Relaxed structures: C2/c Bi2Se3O10(100) on P-421m BaS3(100)

2 cells of Bi2Se3O10(100) on 4 of BaS3(100), with [001] along [01-1]; the film is strained by +0.9% and −4.8% in the plane and +1.4% along its normal. The learned potential PET-MAD placed the film on the substrate, for up to three pairs of terminations. DFT then relaxed up to 6 Å on each side of the interface, with the rest of the substrate held and the rest of the film rigid, and the same atoms of each slab alone.

The interface (24 Ba, 24 Bi, 120 O, 72 S and 36 Se atoms), relaxed in r2SCAN+rVV10:
276
Lattice="4.1638 6.8689 0 -12.4914 6.8689 0 0 0 57.6" pbc="T T F"
S -2.028 1.434 6.823
S -10.356 8.303 6.823
S -6.192 8.303 6.823
S -2.028 8.303 6.823
S -9.236 7.006 7.959
S -5.072 7.006 7.959
S -0.908 7.006 7.959
S 3.255 7.006 7.959
Ba -4.184 3.363 8.294
Ba -0.02 3.363 8.294
Ba -8.347 10.231 8.294
Ba -4.184 10.231 8.294
S -10.354 5.71 9.21
S -6.19 5.71 9.21
S -2.027 5.71 9.21
S 2.137 5.71 9.21
S -2.176 2.168 10.365
S -10.504 9.037 10.365
S -6.34 9.037 10.365
S -2.176 9.037 10.365
Ba -8.355 6.821 11.524
Ba -4.191 6.821 11.524
Ba -0.027 6.821 11.524
Ba 4.136 6.821 11.524
S -3.308 3.409 11.592
S 0.856 3.409 11.592
S -7.471 10.277 11.592
S -3.308 10.277 11.592
S -6.341 4.665 12.785
S -2.177 4.665 12.785
S 1.986 4.665 12.785
S -6.341 11.534 12.785
S -1.986 1.231 13.758
S -10.314 8.1 13.758
S -6.15 8.1 13.758
S -1.986 8.1 13.758
Ba -4.164 3.434 14.988
Ba 0 3.434 14.988
S -9.191 6.869 14.988
S -5.028 6.869 14.988
S -0.864 6.869 14.988
S 3.3 6.869 14.988
Ba -8.328 10.303 14.988
Ba -4.164 10.303 14.988
S -6.15 5.638 16.219
S -1.986 5.638 16.219
S 2.177 5.638 16.219
S -6.15 12.507 16.219
S -2.177 2.204 17.192
S -10.505 9.072 17.192
S -6.341 9.072 17.192
S -2.177 9.072 17.192
Ba 0 0 18.423
S -3.3 3.434 18.423
S 0.864 3.434 18.423
Ba -8.328 6.869 18.423
Ba -4.164 6.869 18.423
Ba 0 6.869 18.423
S -7.464 10.303 18.423
S -3.3 10.303 18.423
S -6.341 4.665 19.654
S -2.177 4.665 19.654
S 1.986 4.665 19.654
S -6.341 11.534 19.654
S -1.986 1.231 20.627
S -10.314 8.1 20.627
S -6.15 8.1 20.627
S -1.986 8.1 20.627
Ba -4.18 3.419 21.835
S -0.89 6.829 21.843
Ba 0.019 3.415 21.875
S -9.208 6.865 21.871
S -5.036 6.853 21.852
S 3.334 6.902 21.864
Ba -8.322 10.286 21.918
Ba -4.182 10.288 21.926
S -6.163 5.62 23.09
S -2.046 5.605 23.071
S 2.227 5.661 23.112
S -6.192 12.517 23.108
S -2.205 2.143 24.104
S -2.206 9.043 24.105
S -6.392 9.122 24.192
S -10.487 9.218 24.156
Ba 0 6.816 25.095
S -3.449 3.413 25.178
Ba -4.26 6.878 25.244
Ba -8.346 6.772 25.269
Ba -12.358 6.871 25.342
S -3.36 10.316 25.34
S 0.87 3.634 25.363
S -7.483 10.403 25.468
S -2.168 4.571 26.337
S -6.363 4.646 26.53
S 1.924 4.888 26.629
S -6.3 11.626 26.633
O -10.707 8.276 27.394
O -4.186 6.256 27.87
O -8.402 7.077 28.001
O -4.008 3.46 28.436
Se -3.293 4.965 28.408
Se -9.403 8.32 28.364
O -8.523 9.715 28.503
O -1.713 5.499 28.805
O 0.115 7.058 29.84
Se -5.957 7.383 29.849
Se 0.389 4.01 29.947
O -6.154 10.236 29.936
O -0.1 2.38 30.046
O -6.4 5.749 30.043
Se 1.437 8.056 29.966
O -9.903 8.244 29.983
Se -4.856 11.308 29.953
O -3.687 5.161 30.17
Bi -5.369 3.898 30.68
O 1.85 4.143 30.828
O -4.568 7.685 30.79
O -9.627 5.724 30.932
Bi -11.814 7.309 30.91
Bi -8.176 9.833 30.892
O -3.267 2.433 31.025
Bi -1.905 6.363 30.967
O -7.14 7.917 31.044
O 2.443 7.24 31.163
O -3.826 10.647 31.192
O -0.596 4.603 31.283
O -2.183 8.946 32.499
O -8.471 12.384 32.499
O 0.778 1.692 32.648
O -5.409 5.097 32.562
O -9.117 8.178 32.624
O -2.78 4.78 32.713
Bi -8.241 6.13 32.725
O -6.75 10.409 32.738
Bi 1.694 5.384 32.8
O -0.414 7.016 32.78
Bi -4.481 8.87 32.755
Bi -2.004 2.743 32.904
O -3.604 6.928 33.405
O -9.874 10.327 33.534
O -10.344 6.032 33.553
O -4.092 2.631 33.661
Se -4.126 5.343 33.668
Se -1.106 8.259 33.708
Se -10.336 8.721 33.715
Se -7.357 11.674 33.685
O 0.04 4.087 34.114
O -6.205 7.522 34.114
O 2.019 7.606 34.167
O -4.227 11.04 34.167
O -2.175 3.642 35.291
O 2.795 5.476 35.313
O -8.421 7.076 35.291
O -3.45 8.911 35.313
Se -0.762 4.455 35.514
Se -7.007 7.889 35.514
Se 2.751 7.104 35.569
Se -3.495 10.538 35.569
O 0 1.047 35.797
O -6.245 4.482 35.797
O -0.804 6.083 35.764
O -7.049 9.518 35.764
O -0.031 3.955 36.918
O -6.277 7.389 36.918
O 1.952 7.465 36.972
O -4.293 10.899 36.972
Se -4.25 2.943 37.361
Se -10.496 6.377 37.361
Se -3.165 6.872 37.352
O -0.627 8.203 37.393
Se -9.41 10.307 37.352
O -6.873 11.637 37.393
O -4.292 5.609 37.482
O -10.538 9.043 37.482
Bi 0.194 6.311 38.239
Bi -6.051 9.745 38.239
Bi -0.192 1.975 38.268
O 2.493 4.713 38.33
Bi -6.438 5.41 38.268
O -3.753 8.147 38.33
O -2.873 3.017 38.373
O -9.119 6.451 38.373
O -5.405 3.464 38.587
O -2.066 6.221 38.572
O -11.651 6.898 38.587
O -8.312 9.655 38.572
O -0.642 4.443 39.879
O 2.696 7.208 39.863
O -6.888 7.877 39.879
O -3.55 10.643 39.863
O 1.052 2.522 40.121
O -5.194 5.957 40.121
O 0.165 7.65 40.083
O -6.081 11.084 40.083
Bi -2.903 4.358 40.218
Bi -9.148 7.793 40.218
Bi -2.52 8.697 40.184
Bi -8.766 12.131 40.184
O 1.581 5.061 40.97
O -4.665 8.496 40.97
O -2.078 2.468 41.062
Se 0.457 3.793 41.099
O -8.324 5.903 41.062
Se -5.789 7.228 41.099
Se 1.544 7.729 41.093
Se -4.702 11.164 41.093
O -4.659 3.204 41.487
O -10.904 6.639 41.487
O -2.68 6.723 41.539
O -8.926 10.157 41.539
O -1.904 4.593 42.685
O 3.536 6.193 42.663
O -8.149 8.028 42.685
O -2.71 9.628 42.663
Se -5.461 3.572 42.886
Se -1.948 6.221 42.941
Se -11.707 7.007 42.886
Se -8.194 9.655 42.941
O 0.743 1.766 43.136
O -5.503 5.2 43.136
O -0.535 7.033 43.169
O -6.78 10.468 43.169
O -4.73 3.072 44.29
O -10.976 6.507 44.29
O -2.746 6.582 44.344
O -8.992 10.016 44.344
Se 1.391 5.347 44.744
Se -4.854 8.781 44.744
Se -1.598 2.438 44.773
Se -7.843 5.873 44.773
O 1.4 8.062 44.848
O -4.846 11.497 44.848
O 0.922 3.752 44.994
O -5.323 7.187 44.994
Bi -0.713 7.937 45.614
Bi -6.959 11.371 45.614
O -2.239 3.676 45.735
Bi -4.422 5.259 45.712
O -8.484 7.11 45.735
Bi -10.668 8.694 45.712
O 2.74 5.56 45.819
O 0.122 5.912 45.767
O -3.506 8.994 45.819
O -6.124 9.346 45.767
O -0.499 1.713 45.953
O -6.745 5.147 45.953
O -5.111 3.44 47.276
O -2.01 6.089 47.275
O -11.357 6.875 47.276
O -8.256 9.524 47.275
O 0.626 8.282 47.461
O -5.619 11.716 47.461
Bi -0.821 4.304 47.612
Bi 2.814 6.811 47.567
Bi -7.067 7.738 47.612
Bi -3.431 10.246 47.567
O 1.748 3.045 47.679
O -4.498 6.479 47.679
O 1.019 5.695 48.316
O -2.536 8.33 48.332
O -5.226 9.129 48.316
O -8.782 11.765 48.332
Se -4.12 2.656 48.499
Se -10.366 6.091 48.499
O -2.799 3.675 48.624
Se -3.053 6.726 48.56
O -9.045 7.109 48.624
Se -9.298 10.16 48.56
O -0.854 5.055 49.85
O -7.099 8.489 49.85
Se 0.693 5.678 50.031
Se -5.553 9.113 50.031
O 0.797 7.214 50.512
O -5.449 10.649 50.512
O 1.692 4.61 50.711
O -4.554 8.044 50.711

The strained slab of C2/c Bi2Se3O10(100) alone (24 Bi, 120 O and 36 Se atoms), relaxed in r2SCAN+rVV10:
180
Lattice="4.1638 6.8689 0 -12.4914 6.8689 0 0 0 36" pbc="T T F"
O -4.505 6.138 6.586
O -10.751 9.571 6.587
O -3.527 3.547 6.691
O -9.773 6.98 6.693
Se -3.466 5.071 7.203
Se -9.711 8.504 7.204
O -1.924 5.711 7.384
O -8.17 9.144 7.384
O 0.067 6.977 8.622
O -6.178 10.411 8.622
Se 0.279 3.979 8.653
Se -5.966 7.415 8.652
Se 1.373 8.015 8.72
Se -4.873 11.45 8.72
O -0.233 2.368 8.887
O -3.769 5.024 8.919
O -6.477 5.804 8.887
O -10.015 8.458 8.921
O 1.719 4.226 9.538
O -4.526 7.662 9.537
Bi -1.932 6.398 9.622
Bi -8.178 9.832 9.622
O -3.374 2.404 9.735
Bi -5.569 3.921 9.671
O -9.619 5.839 9.736
Bi -11.815 7.355 9.672
O -0.772 4.591 9.944
O -7.016 8.025 9.944
O 2.373 7.257 9.952
O -3.873 10.691 9.952
O -2.28 8.992 11.273
O -8.525 12.426 11.273
O 0.736 1.718 11.425
O -5.509 5.153 11.425
O -2.885 4.806 11.453
Bi 1.653 5.438 11.521
O -0.524 7.039 11.496
O -9.131 8.24 11.454
Bi -4.592 8.872 11.521
O -6.77 10.473 11.496
Bi -2.064 2.768 11.592
Bi -8.31 6.202 11.592
O -3.687 6.956 12.26
O -9.933 10.391 12.26
O -4.171 2.657 12.356
O -10.417 6.091 12.356
Se -4.149 5.358 12.492
Se -1.171 8.276 12.452
Se -10.395 8.793 12.492
Se -7.417 11.71 12.452
O -0.033 4.126 12.879
O -6.279 7.561 12.879
O 1.945 7.645 12.932
O -4.301 11.079 12.932
O -2.248 3.681 14.055
O 2.722 5.515 14.077
O -8.494 7.115 14.055
O -3.524 8.95 14.077
Se -0.835 4.494 14.278
Se 2.677 7.143 14.333
Se -7.081 7.929 14.278
Se -3.568 10.577 14.333
O -0.877 6.122 14.529
O -7.123 9.557 14.529
O -0.073 1.086 14.562
O -6.319 4.521 14.562
O -0.105 3.994 15.682
O -6.351 7.429 15.682
O 1.879 7.504 15.736
O -4.367 10.938 15.736
Se -4.323 2.982 16.126
Se -10.569 6.416 16.126
Se -3.238 6.911 16.117
Se -9.484 10.346 16.117
O -4.365 5.648 16.247
O -0.701 8.242 16.158
O -10.611 9.082 16.247
O -6.947 11.677 16.158
Bi -0.266 2.014 17.033
Bi -6.511 5.449 17.033
Bi 0.121 6.35 17.003
Bi -6.125 9.785 17.003
O -2.947 3.056 17.137
O 2.419 4.752 17.094
O -9.192 6.49 17.137
O -3.826 8.186 17.094
O -2.139 6.26 17.336
O -8.385 9.694 17.336
O -5.479 3.503 17.352
O -11.724 6.938 17.352
O -0.716 4.482 18.643
O 2.622 7.248 18.628
O -6.961 7.916 18.643
O -3.623 10.682 18.628
O 0.091 7.689 18.848
O -6.154 11.123 18.848
O 0.978 2.561 18.885
O -5.267 5.996 18.885
Bi -2.593 8.736 18.948
Bi -8.839 12.17 18.948
Bi -2.976 4.397 18.982
Bi -9.222 7.832 18.982
O 1.507 5.1 19.735
O -4.739 8.535 19.735
O -2.152 2.507 19.826
O -8.398 5.942 19.826
Se 0.383 3.832 19.864
Se -5.862 7.267 19.864
Se 1.47 7.769 19.858
Se -4.776 11.203 19.858
O -4.732 3.244 20.251
O -10.978 6.678 20.251
O -2.754 6.762 20.304
O -9 10.196 20.304
O -1.977 4.632 21.45
O 3.462 6.232 21.427
O -8.223 8.067 21.45
O -2.783 9.667 21.427
Se -5.534 3.611 21.65
Se -2.022 6.26 21.705
Se -11.78 7.046 21.65
Se -8.267 9.694 21.705
O 0.669 1.805 21.901
O -5.576 5.24 21.901
O -0.608 7.072 21.934
O -6.854 10.507 21.934
O -4.804 3.111 23.054
O -11.05 6.546 23.054
O -2.82 6.621 23.109
O -9.066 10.056 23.109
Se -1.671 2.478 23.538
Se 1.318 5.386 23.509
Se -7.917 5.912 23.538
Se -4.928 8.82 23.509
O 1.327 8.101 23.613
O -4.919 11.536 23.613
O 0.849 3.791 23.759
O -5.397 7.226 23.759
Bi -0.787 7.976 24.378
Bi -7.032 11.41 24.378
O -2.312 3.715 24.5
Bi -4.495 5.298 24.476
O 0.049 5.951 24.532
O -8.558 7.149 24.5
Bi -10.741 8.733 24.476
O -6.197 9.385 24.532
O 2.666 5.599 24.584
O -3.58 9.034 24.584
O -0.573 1.752 24.718
O -6.818 5.186 24.718
O -5.185 3.48 26.041
O -2.084 6.128 26.039
O -11.43 6.914 26.041
O -8.329 9.563 26.039
O 0.553 8.321 26.225
O -5.693 11.756 26.225
Bi 2.741 6.851 26.332
Bi -3.505 10.285 26.332
O 1.674 3.084 26.443
Bi -0.895 4.343 26.376
O -4.572 6.518 26.443
Bi -7.141 7.777 26.376
O 0.946 5.734 27.081
O -2.609 8.369 27.097
O -5.3 9.168 27.081
O -8.855 11.804 27.097
Se -4.193 2.695 27.263
Se -10.439 6.13 27.263
Se -3.126 6.765 27.324
Se -9.372 10.199 27.324
O -2.873 3.714 27.389
O -9.118 7.148 27.389
O -0.927 5.094 28.615
O -7.173 8.528 28.615
Se 0.62 5.717 28.796
Se -5.626 9.152 28.796
O 0.724 7.253 29.277
O -5.522 10.688 29.277
O 1.618 4.649 29.475
O -4.627 8.083 29.475
